Relaxed structures from a DFT study of Pb on Si's site at the Frank partial of interstitial type in Si (Fd-3m)

They can include metastable forms and reference structures, such as a clean host or a free molecule. Learned potentials proposed many of the starting structures, and made any amorphous part.

The defect in the dipole's cell (PbSi623, charge -2), relaxed in r2SCAN:
624
Lattice="20.0514 -20.3168 -0.0005 20.2121 20.3168 -0.0013 0 0 15.3992" pbc="T T T"
Si 25.349 -12.394 0.019
Si 18.625 -9.762 0.017
Si 14.096 -9.144 0.002
Si 20.875 -9.022 0.038
Si 14.125 -6.755 0.042
Si 25.557 6.781 0.039
Si 18.806 9.02 0.037
Si 25.591 9.171 0.001
Si 21.057 9.766 0.016
Si 14.342 12.4 0.019
Si 25.365 -10.052 0.057
Si 27.652 -9.522 0.102
Si 27.651 -7.141 0.116
Si 20.897 -6.675 0.077
Si 29.919 -6.564 0.13
Si 23.174 -5.999 0.097
Si 16.357 -5.89 0.065
Si 23.209 -3.632 0.136
Si 16.377 -3.512 0.117
Si 11.805 -2.802 0.12
Si 18.651 -2.738 0.127
Si 21.028 2.745 0.126
Si 27.895 3.072 0.091
Si 23.302 3.525 0.113
Si 16.45 3.607 0.139
Si 23.328 5.905 0.064
Si 16.496 5.982 0.099
Si 9.774 6.562 0.131
Si 18.776 6.669 0.077
Si 12.039 7.143 0.119
Si 12.039 9.524 0.102
Si 14.325 10.057 0.058
Si 29.943 -4.17 0.174
Si 25.489 -2.942 0.157
Si 25.293 -0.559 0.249
Si 18.699 -0.366 0.191
Si 20.968 0.373 0.189
Si 14.164 2.899 0.167
Si 9.754 4.166 0.177
Si 14.174 0.481 0.28
Si 11.918 -0.291 0.424
Pb 27.751 0.365 0.486
Si 8.305 -1.34 1.472
Si 31.362 1.329 1.474
Si 6.018 -1.139 1.597
Si 33.656 1.147 1.598
Si 19.745 -19.147 1.749
Si 35.86 -1.946 1.736
Si 33.753 -1.115 1.659
Si 5.954 1.123 1.654
Si 3.845 1.954 1.737
Si 37.81 1.982 1.732
Si 22.094 18.346 1.73
Si 19.947 19.158 1.748
Si 17.547 -15.991 1.835
Si 6.406 -4.774 1.839
Si 8.522 -3.636 1.841
Si 31.169 3.638 1.839
Si 33.284 4.786 1.84
Si 22.144 16.003 1.832
Si 24.112 -16.063 1.867
Si 19.743 -15.203 1.853
Si 26.436 -13.253 1.944
Si 13.05 -13.2 1.869
Si 19.737 -12.871 1.896
Si 15.236 -12.224 1.888
Si 21.975 -12.147 1.919
Si 15.247 -9.864 1.925
Si 10.794 -9.559 1.893
Si 17.479 -9.017 1.946
Si 10.866 -7.189 1.888
Si 33.336 -4.733 1.898
Si 35.632 -4.246 1.868
Si 6.357 4.739 1.897
Si 28.82 7.222 1.892
Si 22.206 9.026 1.944
Si 28.891 9.59 1.894
Si 24.436 9.881 1.924
Si 17.715 12.154 1.917
Si 24.451 12.24 1.885
Si 19.952 12.88 1.895
Si 26.637 13.215 1.865
Si 13.257 13.258 1.944
Si 19.947 15.213 1.851
Si 28.737 -10.441 2.03
Si 21.997 -9.812 1.96
Si 24.275 -9.188 1.985
Si 31.005 -7.499 2.04
Si 24.298 -6.825 2.02
Si 17.502 -6.654 1.987
Si 26.581 -6.206 2.045
Si 12.972 -6.012 1.972
Si 19.764 -5.887 2.007
Si 12.973 -3.582 2.036
Si 19.799 -3.523 2.049
Si 15.225 -2.726 2.05
Si 24.462 2.737 2.037
Si 19.879 3.528 2.048
Si 26.704 3.652 2.049
Si 19.918 5.892 2.005
Si 26.701 6.067 1.987
Si 13.107 6.209 2.047
Si 22.18 6.663 1.986
Si 15.388 6.828 2.021
Si 8.689 7.497 2.041
Si 15.414 9.191 1.985
Si 17.691 9.818 1.959
Si 10.955 10.441 2.03
Si 26.615 -3.798 2.083
Si 22.083 -2.796 2.067
Si 22.081 -0.418 2.138
Si 17.563 0.425 2.125
Si 17.593 2.801 2.067
Si 10.79 3.158 2.136
Si 13.068 3.803 2.083
Si 28.913 -3.203 2.163
Si 15.302 -0.333 2.178
Si 24.335 0.338 2.186
Si 10.879 0.721 2.425
Si 28.913 -0.817 2.614
Si 8.829 -0.068 3.334
Si 30.93 0.078 3.385
Si 5.042 -1.933 3.544
Si 34.642 1.943 3.544
Si 32.583 -1.593 3.593
Si 2.888 -1.162 3.645
Si 36.799 1.174 3.644
Si 7.155 1.595 3.573
Si 20.759 -18.344 3.678
Si 36.85 -1.141 3.664
Si 2.845 1.152 3.662
Si 18.936 18.355 3.679
Si 20.822 -16 3.773
Si 23.04 -15.264 3.795
Si 16.449 -15.223 3.766
Si 23.068 -12.95 3.84
Si 16.407 -12.9 3.808
Si 18.623 -12.098 3.825
Si 11.94 -10.222 3.818
Si 9.716 -6.535 3.803
Si 5.201 -4.223 3.755
Si 9.746 -4.151 3.79
Si 32.254 -3.875 3.822
Si 7.441 3.881 3.818
Si 29.948 4.167 3.786
Si 34.491 4.235 3.754
Si 29.973 6.555 3.802
Si 32.093 7.732 3.796
Si 27.744 10.246 3.82
Si 21.066 12.108 3.824
Si 27.807 12.607 3.796
Si 23.282 12.913 3.807
Si 16.623 12.958 3.84
Si 23.242 15.236 3.763
Si 16.652 15.272 3.796
Si 18.87 16.011 3.772
Si 25.35 -12.395 3.869
Si 25.366 -10.052 3.907
Si 18.63 -9.756 3.867
Si 14.092 -9.149 3.853
Si 20.881 -9.013 3.888
Si 14.124 -6.758 3.893
Si 20.91 -6.662 3.927
Si 23.19 -5.977 3.948
Si 16.355 -5.891 3.916
Si 23.327 5.901 3.915
Si 16.496 5.982 3.949
Si 18.776 6.669 3.927
Si 25.549 6.796 3.904
Si 18.806 9.02 3.887
Si 25.588 9.181 3.859
Si 21.057 9.766 3.866
Si 14.325 10.056 3.908
Si 14.342 12.399 3.87
Si 27.652 -9.522 3.951
Si 27.653 -7.14 3.968
Si 29.926 -6.58 3.99
Si 29.946 -4.194 4.045
Si 23.232 -3.602 3.987
Si 16.375 -3.513 3.968
Si 25.519 -2.896 4.016
Si 11.804 -2.801 3.97
Si 18.649 -2.738 3.978
Si 18.689 -0.367 4.048
Si 21.03 2.745 3.976
Si 27.889 2.818 3.962
Si 14.165 2.899 4.017
Si 23.309 3.519 3.961
Si 16.45 3.607 3.989
Si 9.754 4.166 4.026
Si 9.774 6.562 3.981
Si 12.039 7.143 3.969
Si 12.04 9.524 3.952
Si 25.511 -0.478 4.119
Si 20.954 0.374 4.051
Si 14.175 0.481 4.13
Si 11.918 -0.29 4.274
Si 27.772 0.294 4.317
Si 8.305 -1.34 5.321
Si 6.018 -1.138 5.446
Si 31.412 1.358 5.354
Si 33.761 -1.112 5.527
Si 5.954 1.123 5.503
Si 33.695 1.15 5.463
Si 19.743 -19.146 5.598
Si 35.865 -1.947 5.597
Si 3.845 1.954 5.587
Si 37.807 1.983 5.58
Si 22.094 18.347 5.58
Si 19.947 19.159 5.6
Si 24.113 -16.063 5.717
Si 17.547 -15.991 5.685
Si 19.744 -15.202 5.702
Si 13.052 -13.197 5.718
Si 19.738 -12.87 5.746
Si 15.237 -12.222 5.737
Si 10.792 -9.563 5.741
Si 10.867 -7.192 5.737
Si 6.406 -4.773 5.689
Si 33.338 -4.734 5.748
Si 35.635 -4.247 5.719
Si 8.521 -3.635 5.691
Si 31.171 3.655 5.691
Si 6.357 4.739 5.746
Si 33.287 4.791 5.689
Si 28.819 7.208 5.734
Si 28.892 9.579 5.739
Si 24.45 12.243 5.738
Si 19.951 12.88 5.744
Si 26.636 13.217 5.716
Si 19.948 15.213 5.701
Si 22.143 16.005 5.681
Si 26.436 -13.253 5.793
Si 21.976 -12.145 5.768
Si 15.249 -9.862 5.774
Si 21.998 -9.81 5.809
Si 24.276 -9.185 5.834
Si 17.48 -9.015 5.795
Si 17.505 -6.652 5.836
Si 12.971 -6.013 5.821
Si 26.713 6.028 5.817
Si 22.179 6.661 5.836
Si 22.206 9.025 5.794
Si 15.414 9.191 5.835
Si 17.691 9.818 5.809
Si 24.433 9.886 5.779
Si 17.715 12.153 5.767
Si 13.258 13.257 5.796
Si 28.738 -10.441 5.88
Si 31.007 -7.506 5.897
Si 24.301 -6.821 5.869
Si 26.584 -6.204 5.895
Si 19.768 -5.884 5.855
Si 26.621 -3.797 5.931
Si 12.973 -3.583 5.885
Si 19.803 -3.521 5.897
Si 22.089 -2.794 5.915
Si 15.224 -2.726 5.9
Si 24.46 2.734 5.893
Si 17.593 2.801 5.917
Si 19.881 3.529 5.897
Si 26.713 3.595 5.878
Si 13.068 3.803 5.932
Si 19.917 5.892 5.856
Si 13.107 6.208 5.896
Si 15.388 6.828 5.87
Si 8.689 7.497 5.891
Si 10.957 10.436 5.884
Si 28.901 -3.151 5.988
Si 22.114 -0.418 5.97
Si 15.299 -0.333 6.03
Si 24.379 0.34 6.018
Si 17.559 0.426 5.979
Si 10.789 3.157 5.986
Si 28.81 -0.707 6.302
Si 10.877 0.721 6.274
Si 8.828 -0.068 7.183
Si 30.865 0.081 7.2
Si 5.043 -1.931 7.393
Si 32.539 -1.585 7.433
Si 7.154 1.595 7.423
Si 34.661 1.948 7.408
Si 20.758 -18.343 7.527
Si 2.889 -1.162 7.495
Si 36.856 -1.14 7.521
Si 2.844 1.152 7.511
Si 36.813 1.174 7.501
Si 18.939 18.354 7.533
Si 20.823 -15.999 7.622
Si 23.041 -15.263 7.645
Si 16.45 -15.221 7.615
Si 5.2 -4.221 7.605
Si 9.747 -4.152 7.638
Si 29.942 4.169 7.638
Si 34.492 4.239 7.605
Si 29.969 6.555 7.65
Si 32.091 7.732 7.644
Si 27.808 12.602 7.643
Si 23.241 15.241 7.613
Si 16.654 15.271 7.647
Si 18.871 16.01 7.622
Si 16.408 -12.897 7.657
Si 23.069 -12.949 7.69
Si 25.35 -12.394 7.719
Si 18.625 -12.096 7.675
Si 11.939 -10.223 7.666
Si 18.631 -9.755 7.716
Si 14.092 -9.149 7.702
Si 20.883 -9.012 7.737
Si 14.125 -6.758 7.742
Si 9.716 -6.537 7.651
Si 32.251 -3.872 7.668
Si 7.441 3.88 7.668
Si 25.561 6.77 7.739
Si 18.805 9.02 7.737
Si 25.594 9.163 7.7
Si 21.055 9.766 7.715
Si 27.745 10.239 7.664
Si 21.065 12.108 7.673
Si 14.343 12.399 7.721
Si 23.279 12.919 7.655
Si 16.624 12.957 7.691
Si 25.366 -10.051 7.756
Si 27.653 -9.522 7.801
Si 27.652 -7.14 7.816
Si 20.911 -6.661 7.777
Si 29.919 -6.56 7.829
Si 23.191 -5.975 7.797
Si 16.357 -5.89 7.764
Si 23.235 -3.6 7.837
Si 16.377 -3.512 7.816
Si 11.803 -2.801 7.819
Si 18.652 -2.737 7.826
Si 21.032 2.744 7.825
Si 27.883 2.816 7.816
Si 23.308 3.519 7.813
Si 16.449 3.608 7.838
Si 23.33 5.899 7.763
Si 16.495 5.983 7.799
Si 9.774 6.561 7.831
Si 18.774 6.67 7.777
Si 12.04 7.139 7.819
Si 12.041 9.517 7.802
Si 14.325 10.056 7.758
Si 29.938 -4.162 7.875
Si 25.521 -2.892 7.864
Si 18.704 -0.366 7.89
Si 20.978 0.373 7.889
Si 14.164 2.9 7.867
Si 9.754 4.165 7.876
Si 25.507 -0.473 7.976
Si 14.169 0.482 7.98
Si 11.915 -0.29 8.124
Si 27.763 0.301 8.134
Si 8.306 -1.34 9.171
Si 31.387 1.354 9.182
Si 6.019 -1.138 9.296
Si 33.674 1.15 9.303
Si 35.844 -1.944 9.441
Si 33.733 -1.113 9.366
Si 5.953 1.123 9.354
Si 3.844 1.954 9.437
Si 37.816 1.984 9.435
Si 22.098 18.347 9.432
Si 19.75 -19.146 9.45
Si 17.55 -15.989 9.533
Si 6.407 -4.773 9.537
Si 8.522 -3.635 9.54
Si 31.169 3.652 9.538
Si 33.284 4.792 9.538
Si 22.144 16.004 9.533
Si 19.952 19.159 9.451
Si 24.112 -16.063 9.567
Si 19.746 -15.201 9.552
Si 26.436 -13.254 9.643
Si 13.051 -13.196 9.565
Si 19.739 -12.869 9.595
Si 15.237 -12.221 9.586
Si 21.976 -12.145 9.617
Si 15.248 -9.862 9.623
Si 10.792 -9.562 9.588
Si 17.48 -9.015 9.644
Si 10.867 -7.191 9.585
Si 33.336 -4.731 9.596
Si 35.632 -4.246 9.567
Si 6.357 4.738 9.596
Si 28.818 7.21 9.583
Si 22.205 9.026 9.642
Si 28.892 9.581 9.587
Si 24.433 9.886 9.615
Si 17.716 12.153 9.618
Si 24.45 12.243 9.58
Si 19.952 12.88 9.595
Si 26.637 13.216 9.561
Si 13.256 13.259 9.643
Si 19.948 15.212 9.551
Si 28.737 -10.443 9.729
Si 21.998 -9.81 9.659
Si 24.276 -9.185 9.683
Si 31.005 -7.506 9.732
Si 24.301 -6.822 9.719
Si 17.505 -6.652 9.685
Si 26.583 -6.206 9.744
Si 12.971 -6.013 9.669
Si 19.768 -5.884 9.705
Si 12.973 -3.583 9.734
Si 19.802 -3.521 9.746
Si 15.224 -2.726 9.748
Si 24.46 2.733 9.747
Si 19.879 3.529 9.745
Si 26.714 3.593 9.733
Si 19.916 5.892 9.703
Si 26.714 6.027 9.668
Si 13.107 6.208 9.748
Si 22.178 6.662 9.682
Si 15.388 6.828 9.721
Si 8.689 7.496 9.74
Si 15.414 9.191 9.685
Si 17.691 9.818 9.66
Si 10.955 10.436 9.727
Si 26.621 -3.798 9.778
Si 28.903 -3.154 9.833
Si 22.089 -2.794 9.764
Si 22.113 -0.419 9.822
Si 17.558 0.426 9.818
Si 17.593 2.801 9.765
Si 10.789 3.158 9.836
Si 13.068 3.803 9.783
Si 15.299 -0.333 9.874
Si 24.378 0.34 9.875
Si 28.811 -0.709 10.11
Si 10.878 0.721 10.124
Si 8.829 -0.068 11.034
Si 30.855 0.089 11.046
Si 5.045 -1.933 11.244
Si 34.651 1.948 11.247
Si 32.526 -1.581 11.283
Si 2.892 -1.162 11.346
Si 36.804 1.174 11.345
Si 7.154 1.595 11.273
Si 20.761 -18.343 11.38
Si 36.849 -1.141 11.362
Si 2.846 1.152 11.363
Si 18.935 18.354 11.377
Si 20.823 -16 11.473
Si 23.04 -15.264 11.495
Si 16.452 -15.221 11.463
Si 23.068 -12.951 11.54
Si 16.408 -12.898 11.506
Si 18.624 -12.097 11.524
Si 11.94 -10.22 11.514
Si 9.717 -6.535 11.499
Si 5.202 -4.223 11.454
Si 9.747 -4.151 11.488
Si 32.25 -3.873 11.516
Si 7.441 3.881 11.518
Si 29.945 4.174 11.484
Si 34.495 4.239 11.45
Si 29.972 6.56 11.497
Si 32.093 7.735 11.493
Si 25.588 9.181 11.541
Si 27.744 10.246 11.509
Si 21.067 12.108 11.523
Si 27.807 12.606 11.491
Si 23.283 12.913 11.504
Si 16.622 12.958 11.54
Si 23.243 15.236 11.463
Si 16.652 15.273 11.495
Si 18.869 16.01 11.471
Si 25.349 -12.396 11.568
Si 25.364 -10.054 11.606
Si 18.63 -9.756 11.565
Si 27.65 -9.526 11.65
Si 14.092 -9.148 11.55
Si 20.881 -9.013 11.586
Si 14.124 -6.757 11.59
Si 20.909 -6.663 11.626
Si 23.189 -5.979 11.647
Si 16.355 -5.891 11.613
Si 23.326 5.903 11.611
Si 16.496 5.982 11.649
Si 18.776 6.669 11.626
Si 25.549 6.796 11.573
Si 18.806 9.02 11.587
Si 21.057 9.766 11.564
Si 14.324 10.056 11.607
Si 14.342 12.399 11.569
Si 27.65 -7.146 11.664
Si 29.92 -6.581 11.667
Si 29.942 -4.197 11.707
Si 23.232 -3.604 11.685
Si 16.375 -3.513 11.665
Si 25.519 -2.898 11.711
Si 11.805 -2.801 11.668
Si 18.648 -2.739 11.674
Si 18.688 -0.368 11.733
Si 20.951 0.374 11.725
Si 21.027 2.745 11.673
Si 27.889 2.816 11.669
Si 14.164 2.899 11.717
Si 23.304 3.522 11.662
Si 16.45 3.607 11.688
Si 9.754 4.166 11.726
Si 9.774 6.562 11.681
Si 12.039 7.143 11.669
Si 12.039 9.524 11.651
Si 25.511 -0.479 11.826
Si 14.175 0.481 11.829
Si 11.918 -0.29 11.973
Si 27.776 0.283 11.958
Si 8.306 -1.34 13.022
Si 31.387 1.369 13.03
Si 6.019 -1.139 13.147
Si 33.674 1.155 13.15
Si 33.739 -1.109 13.206
Si 5.955 1.123 13.204
Si 19.743 -19.146 13.299
Si 35.849 -1.943 13.286
Si 3.846 1.954 13.288
Si 37.807 1.982 13.282
Si 22.095 18.346 13.279
Si 19.949 19.158 13.297
Si 24.112 -16.062 13.417
Si 17.546 -15.991 13.384
Si 19.743 -15.203 13.402
Si 13.055 -13.191 13.413
Si 19.736 -12.872 13.445
Si 15.24 -12.22 13.435
Si 10.794 -9.559 13.437
Si 10.866 -7.188 13.434
Si 6.407 -4.775 13.388
Si 33.336 -4.734 13.443
Si 35.631 -4.245 13.416
Si 8.522 -3.636 13.39
Si 31.181 3.67 13.382
Si 6.357 4.739 13.446
Si 33.294 4.798 13.384
Si 28.821 7.221 13.427
Si 28.89 9.59 13.434
Si 24.452 12.24 13.434
Si 19.952 12.88 13.444
Si 26.638 13.215 13.413
Si 19.948 15.212 13.4
Si 22.144 16.003 13.382
Si 26.436 -13.253 13.493
Si 21.974 -12.148 13.467
Si 15.249 -9.861 13.472
Si 21.995 -9.814 13.509
Si 24.272 -9.191 13.532
Si 17.48 -9.015 13.494
Si 17.502 -6.653 13.534
Si 12.972 -6.012 13.519
Si 26.693 3.654 13.544
Si 26.7 6.067 13.495
Si 22.179 6.663 13.534
Si 22.206 9.026 13.493
Si 15.414 9.191 13.534
Si 17.691 9.818 13.509
Si 24.436 9.881 13.47
Si 17.715 12.153 13.467
Si 13.255 13.257 13.492
Si 28.737 -10.441 13.579
Si 31.003 -7.498 13.587
Si 24.294 -6.83 13.568
Si 26.576 -6.215 13.592
Si 19.764 -5.887 13.554
Si 26.617 -3.812 13.62
Si 12.973 -3.583 13.584
Si 19.797 -3.524 13.595
Si 22.082 -2.799 13.611
Si 15.225 -2.726 13.598
Si 24.453 2.74 13.597
Si 17.593 2.801 13.615
Si 19.879 3.528 13.596
Si 13.068 3.803 13.632
Si 19.917 5.892 13.554
Si 13.107 6.209 13.596
Si 15.388 6.828 13.57
Si 8.689 7.497 13.59
Si 10.954 10.442 13.58
Si 28.909 -3.208 13.656
Si 22.075 -0.421 13.651
Si 15.302 -0.333 13.727
Si 24.322 0.34 13.687
Si 17.563 0.425 13.672
Si 10.79 3.158 13.686
Si 28.912 -0.813 13.825
Si 10.879 0.721 13.974
Si 8.83 -0.068 14.884
Si 30.871 0.05 14.859
Si 5.043 -1.933 15.093
Si 32.553 -1.594 15.131
Si 7.155 1.595 15.123
Si 34.644 1.944 15.1
Si 20.759 -18.344 15.228
Si 2.889 -1.163 15.195
Si 36.852 -1.141 15.209
Si 2.845 1.152 15.211
Si 36.801 1.174 15.197
Si 18.937 18.354 15.226
Si 20.822 -16 15.322
Si 23.04 -15.264 15.345
Si 16.448 -15.224 15.315
Si 5.201 -4.223 15.304
Si 9.746 -4.152 15.338
Si 29.989 4.246 15.332
Si 34.49 4.236 15.304
Si 32.108 7.753 15.344
Si 27.807 12.604 15.343
Si 23.242 15.236 15.313
Si 16.652 15.272 15.344
Si 18.869 16.011 15.321
Si 16.404 -12.901 15.357
Si 23.068 -12.95 15.39
Si 18.621 -12.101 15.375
Si 11.943 -10.208 15.366
Si 9.717 -6.537 15.351
Si 32.255 -3.878 15.366
Si 7.441 3.88 15.368
Si 29.986 6.609 15.351
Si 27.746 10.242 15.364
Si 21.066 12.108 15.373
Si 23.282 12.914 15.355
Si 16.623 12.958 15.389
